Relaxed crystal structures

Ta2WSiTe6 (Pnma), relaxed in r2SCAN+rVV10:
{"group": "Pnma", "cell": {"a": 6.284, "b": 14.426, "c": 11.342}, "sites": [["W", "4c", 0.8275, 0.25, 0.3343], ["Ta", "4c", 0.3044, 0.25, 0.4643], ["Ta", "4c", 0.5279, 0.25, 0.6864], ["Si", "4c", 0.921, 0.25, 0.5739], ["Te", "8d", 0.1455, 0.1235, 0.0059], ["Te", "8d", 0.1466, 0.12, 0.3135], ["Te", "8d", 0.1976, 0.1195, 0.654]]}

TaNi2Te2 (Pnma), relaxed in optB88-vdW:
{"group": "Pnma", "cell": {"a": 6.496, "b": 3.578, "c": 17.427}, "sites": [["Ta", "4c", 0.0961, 0.25, 0.2247], ["Ni", "4c", 0.2899, 0.75, 0.3165], ["Ni", "4c", 0.9001, 0.75, 0.3149], ["Te", "4c", 0.0928, 0.25, 0.3942], ["Te", "4c", 0.5964, 0.75, 0.4068]]}

TaTe2 (P-62c), relaxed in r2SCAN+rVV10:
{"group": "P-62c", "cell": {"a": 9.748, "c": 14.663}, "sites": [["Ta", "2b", 0, 0, 0.25], ["Ta", "6h", 0.4288, 0.142, 0.25], ["Ta", "6h", 0.5685, 0.8575, 0.25], ["Te", "4f", "1/3", "2/3", 0.1244], ["Te", "12i", 0.7601, 0.8107, 0.1268], ["Te", "12i", 0.9036, 0.5236, 0.1255]]}

Ta4Mo3Te14 (P-62c), relaxed in r2SCAN+rVV10:
{"group": "P-62c", "cell": {"a": 9.58, "c": 14.547}, "sites": [["Ta", "2b", 0, 0, 0.25], ["Ta", "6h", 0.4181, 0.1296, 0.25], ["Mo", "6h", 0.5547, 0.8465, 0.25], ["Te", "4f", "1/3", "2/3", 0.1207], ["Te", "12i", 0.7556, 0.8162, 0.125], ["Te", "12i", 0.9061, 0.5267, 0.1279]]}

Ta4Nb3Te14 (Ama2), relaxed in r2SCAN+rVV10:
{"group": "Ama2", "cell": {"a": 14.687, "b": 16.88, "c": 9.784}, "sites": [["Ta", "4b", 0.25, 0.0351, 0], ["Ta", "4b", 0.25, 0.1086, 0.3647], ["Ta", "4b", 0.25, 0.1771, 0.7148], ["Ta", "4b", 0.25, 0.3194, 0.4331], ["Nb", "4b", 0.25, 0.2478, 0.0766], ["Nb", "4b", 0.25, 0.3919, 0.7911], ["Nb", "4b", 0.25, 0.4627, 0.1454], ["Te", "8c", 0.1246, 0.2258, 0.2919], ["Te", "8c", 0.1251, 0.3666, 0.0035], ["Te", "8c", 0.1256, 0.0816, 0.5754], ["Te", "8c", 0.1259, 0.1538, 0.9299], ["Te", "8c", 0.1257, 0.2966, 0.6456], ["Te", "8c", 0.1256, 0.4388, 0.3612], ["Te", "8c", 0.1285, 0.0132, 0.2172]]}

Ta7Nb6Te26 (Ama2), relaxed in r2SCAN+rVV10:
{"group": "Ama2", "cell": {"a": 14.665, "b": 23.052, "c": 13.305}, "sites": [["Ta", "4b", 0.25, 0.0091, 0], ["Ta", "4b", 0.25, 0.0474, 0.2698], ["Ta", "4b", 0.25, 0.1229, 0.8096], ["Ta", "4b", 0.25, 0.2786, 0.8894], ["Ta", "4b", 0.25, 0.316, 0.1542], ["Ta", "4b", 0.25, 0.3559, 0.4263], ["Ta", "4b", 0.25, 0.4312, 0.963], ["Nb", "4b", 0.25, 0.0865, 0.5414], ["Nb", "4b", 0.25, 0.1623, 0.0795], ["Nb", "4b", 0.25, 0.1989, 0.3486], ["Nb", "4b", 0.25, 0.2397, 0.6133], ["Nb", "4b", 0.25, 0.3917, 0.6948], ["Nb", "4b", 0.25, 0.47, 0.2327], ["Te", "8c", 0.1233, 0.1748, 0.5014], ["Te", "8c", 0.1239, 0.3293, 0.5773], ["Te", "8c", 0.1246, 0.0599, 0.6952], ["Te", "8c", 0.1246, 0.1359, 0.2323], ["Te", "8c", 0.1246, 0.2521, 0.0411], ["Te", "8c", 0.125, 0.3672, 0.8494], ["Te", "8c", 0.125, 0.4449, 0.3865], ["Te", "8c", 0.1257, 0.0985, 0.9634], ["Te", "8c", 0.1258, 0.4057, 0.1161], ["Te", "8c", 0.127, 0.0216, 0.4245], ["Te", "8c", 0.1273, 0.4822, 0.655], ["Te", "8c", 0.1284, 0.2907, 0.3103], ["Te", "8c", 0.1288, 0.214, 0.7706]]}

Ta4Nb3Te14 (C2/m), relaxed in r2SCAN+rVV10:
{"group": "C2/m", "cell": {"a": 14.801, "b": 25.753, "c": 9.469, "beta": 111.07}, "sites": [["Nb", "2a", 0, 0, 0], ["Nb", "4g", 0, 0.1427, 0], ["Nb", "4g", 0, 0.2856, 0], ["Nb", "4g", 0, 0.4288, 0], ["Nb", "4i", 0.3617, 0, 0.7111], ["Ta", "8j", 0.3609, 0.1425, 0.7094], ["Ta", "8j", 0.3608, 0.2857, 0.7093], ["Ta", "8j", 0.3609, 0.4287, 0.7094], ["Te", "4i", 0.0056, 0, 0.3068], ["Te", "8j", 0.0059, 0.1428, 0.3069], ["Te", "8j", 0.006, 0.2857, 0.3069], ["Te", "8j", 0.0052, 0.4283, 0.3068], ["Te", "4i", 0.295, 0, 0.3802], ["Te", "8j", 0.2952, 0.1428, 0.3802], ["Te", "8j", 0.2952, 0.2857, 0.3801], ["Te", "8j", 0.2956, 0.4285, 0.3803], ["Te", "4i", 0.3521, 0, 0.9876], ["Te", "8j", 0.3514, 0.1429, 0.985], ["Te", "8j", 0.3515, 0.2857, 0.9852], ["Te", "8j", 0.3514, 0.4286, 0.9852]]}

Ta4Nb3Te14 (P3), relaxed in r2SCAN+rVV10:
{"group": "P3", "cell": {"a": 9.824, "c": 6.929}, "sites": [["Ta", "1a", 0, 0, 0], ["Ta", "3d", 0.4305, 0.1136, 0.0137], ["Nb", "3d", 0.5405, 0.8267, 0.0109], ["Te", "1b", "1/3", "2/3", 0.3032], ["Te", "3d", 0.7576, 0.811, 0.2688], ["Te", "3d", 0.9042, 0.536, 0.2611], ["Te", "1c", "2/3", "1/3", 0.7646], ["Te", "3d", 0.2447, 0.1952, 0.7714], ["Te", "3d", 0.0972, 0.4803, 0.7286]]}

TaTe2 (P-3), no spin, relaxed in r2SCAN+rVV10:
{"group": "P-3", "cell": {"a": 9.81, "c": 6.891}, "sites": [["Ta", "1a", 0, 0, 0], ["Ta", "6g", 0.1188, 0.395, 0.0003], ["Te", "2d", "1/3", "2/3", 0.2174], ["Te", "6g", 0.053, 0.8176, 0.2786], ["Te", "6g", 0.1007, 0.6187, 0.7463]]}
